Relaxed structures: C2/c BiO2(111) on R-3m MgAl2Se4(0001)

1 cell of BiO2(111) on 4 of MgAl2Se4(0001), with [1-10] along [10-10]; the film is strained by +3.8% and −1.4% in the plane and −0.7% along its normal. The learned potential PET-MAD placed the film on the substrate, for up to three pairs of terminations. DFT then relaxed up to 6 Å on each side of the interface, with the rest of the substrate held and the rest of the film rigid, and the same atoms of each slab alone.

The interface (16 Al, 24 Bi, 8 Mg, 48 O and 32 Se atoms), relaxed in r2SCAN+rVV10:
128
Lattice="0 6.7102 0 -7.7483 0 0 0 0 57.6" pbc="T T F"
Se -5.808 1.104 7.259
Se -1.934 1.104 7.259
Se -7.745 4.459 7.259
Se -3.871 4.459 7.259
Al -7.746 2.222 8.319
Al -3.872 2.222 8.319
Al -5.809 5.577 8.319
Al -1.935 5.577 8.319
Se -7.748 2.236 10.602
Se -3.873 2.236 10.602
Se -5.81 5.591 10.602
Se -1.936 5.591 10.602
Mg -5.811 1.118 12.036
Mg -1.937 1.118 12.036
Mg -3.874 4.473 12.036
Mg 0 4.473 12.036
Se -3.874 0 13.469
Se 0 0 13.469
Se -5.811 3.355 13.469
Se -1.937 3.355 13.469
Al -3.874 0 15.754
Al 0 0 15.754
Al -5.811 3.355 15.754
Al -1.937 3.355 15.754
Se -5.811 1.118 16.806
Se -1.937 1.118 16.806
Se -3.874 4.473 16.806
Se 0 4.473 16.806
Se -3.874 0 20.124
Se 0 0 20.124
Se -5.811 3.355 20.124
Se -1.937 3.355 20.124
Al -5.811 1.118 21.176
Al -1.937 1.118 21.176
Al -3.874 4.473 21.176
Al 0 4.473 21.176
Se -5.811 1.118 23.461
Se -1.937 1.118 23.461
Se -3.874 4.473 23.461
Se 0 4.473 23.461
Mg -3.874 0 24.893
Mg 0 0 24.893
Mg -5.811 3.355 24.893
Mg -1.937 3.355 24.893
Se -3.894 2.265 26.246
Se -5.814 5.581 26.199
Se -1.929 5.582 26.199
Se -0.081 2.129 26.958
Al -5.696 5.669 28.448
Al -2.026 5.748 28.446
Al -3.935 2.481 28.512
Se -7.686 6.681 29.448
Se -3.877 0.232 29.451
Al -0.141 2.477 29.503
Se -5.702 3.634 29.662
Se -2.235 3.755 29.696
O -7.564 6.019 31.108
O -0.385 2.231 31.258
O -5.389 1.543 32.019
Bi -3.298 0.762 32.666
Bi -7.192 0.906 32.674
O -3.135 2.927 32.745
Bi -5.064 4.059 32.877
Bi -1.494 4.152 33.083
O -3.292 5.332 33.234
O -1.178 0.259 33.521
O -6.131 6.082 33.725
O -7.093 2.663 33.96
O -3.874 1.043 34.736
O -4.863 4.046 34.991
O -1.754 3.308 35.198
Bi -5.657 6.1 35.821
O -7.61 0.687 36.045
Bi -3.643 2.692 36.03
Bi -7.436 2.759 36.032
O -7.439 4.828 35.967
Bi -1.636 6.143 36.084
O -5.528 2.195 36.806
O -2.614 1.213 37.131
O -3.405 4.413 37.287
O -0.367 2.818 38.03
O -1.154 6.014 38.191
O -5.984 5.037 38.511
Bi -2.137 1.122 39.254
O -4.095 2.459 39.342
Bi -4.007 4.531 39.306
Bi -0.132 4.53 39.305
O -3.919 6.605 39.274
Bi -5.872 1.228 39.359
O -2.029 4.028 40.097
O -6.863 3.045 40.423
O -7.654 6.245 40.578
O -4.617 4.65 41.321
O -5.404 1.136 41.483
O -2.485 0.159 41.803
Bi -6.386 2.954 42.546
O -0.421 1.727 42.566
O -0.597 4.291 42.634
Bi -4.382 6.362 42.597
Bi -0.508 6.363 42.598
Bi -2.373 3.06 42.651
O -6.279 5.86 43.389
O -3.364 4.877 43.715
O -4.156 1.368 43.87
O -1.118 6.482 44.613
O -1.905 2.969 44.775
O -6.735 1.991 45.094
Bi -2.885 4.815 45.839
Bi -4.763 1.498 45.881
Bi -0.881 1.482 45.864
O -4.676 3.576 45.89
Bi -6.625 4.888 45.917
O -4.828 6.135 45.917
O -2.768 1.042 46.73
O -7.673 0.033 47.058
O -0.549 3.247 47.065
O -5.14 1.58 47.964
O -6.226 4.852 48.014
O -3.061 3.924 48.322
Bi -3.381 0.525 49.118
Bi -1.018 3.445 49.058
Bi -7.001 6.697 49.157
Bi -4.989 3.643 49.296
O -1.391 1.462 49.407
O -0.941 5.384 49.662
O -6.886 2.868 49.855
O -4.946 5.514 50.169
O -4.073 2.116 50.359

The strained slab of C2/c BiO2(111) alone (24 Bi and 48 O atoms), relaxed in r2SCAN+rVV10:
72
Lattice="0 6.7102 0 -7.7483 0 0 0 0 32" pbc="T T F"
O -0.417 2.116 6.573
O -7.218 5.441 6.743
O -5.345 1.365 7.117
O -3.582 5.555 7.311
Bi -7.247 0.59 7.629
O -3.083 2.767 7.567
Bi -1.11 3.676 7.835
Bi -5.277 4.293 7.774
Bi -3.463 0.789 7.888
O -1.433 0.284 8.578
O -7.166 2.593 8.995
O -6.06 6.079 8.959
O -3.935 0.962 9.882
O -4.62 4.172 9.904
O -1.755 3.182 10.247
O -7.433 4.773 11.032
Bi -5.635 6.01 11.043
O -7.603 0.626 11.102
Bi -7.514 2.699 11.075
Bi -3.649 2.72 11.078
Bi -1.633 6.101 11.106
O -5.542 2.212 11.854
O -2.628 1.23 12.179
O -3.419 4.43 12.335
O -0.382 2.835 13.078
O -1.168 6.031 13.239
O -5.998 5.053 13.559
Bi -2.151 1.139 14.302
O -3.934 6.622 14.322
Bi -5.886 1.245 14.407
O -4.11 2.476 14.39
Bi -4.021 4.548 14.354
Bi -0.146 4.546 14.354
O -2.043 4.045 15.145
O -6.878 3.062 15.471
O -7.669 6.262 15.626
O -4.631 4.667 16.369
O -5.418 1.153 16.531
O -2.5 0.176 16.851
O -0.435 1.744 17.614
Bi -6.401 2.971 17.594
Bi -4.396 6.379 17.645
Bi -0.522 6.38 17.646
Bi -2.388 3.077 17.699
O -0.611 4.308 17.682
O -6.293 5.877 18.437
O -3.379 4.894 18.763
O -4.17 1.385 18.918
O -1.133 6.499 19.661
O -1.919 2.986 19.823
O -6.749 2.008 20.143
Bi -4.777 1.515 20.929
Bi -0.895 1.499 20.912
O -4.691 3.593 20.938
Bi -2.9 4.832 20.887
Bi -6.639 4.905 20.965
O -4.843 6.152 20.965
O -2.782 1.059 21.778
O -7.688 0.05 22.106
O -0.563 3.264 22.113
O -5.155 1.597 23.012
O -6.241 4.869 23.062
O -3.076 3.941 23.37
Bi -1.032 3.462 24.107
Bi -7.015 0.004 24.205
Bi -3.395 0.542 24.166
Bi -5.003 3.66 24.344
O -1.406 1.479 24.455
O -0.955 5.401 24.71
O -6.901 2.884 24.904
O -4.96 5.531 25.217
O -4.087 2.133 25.407
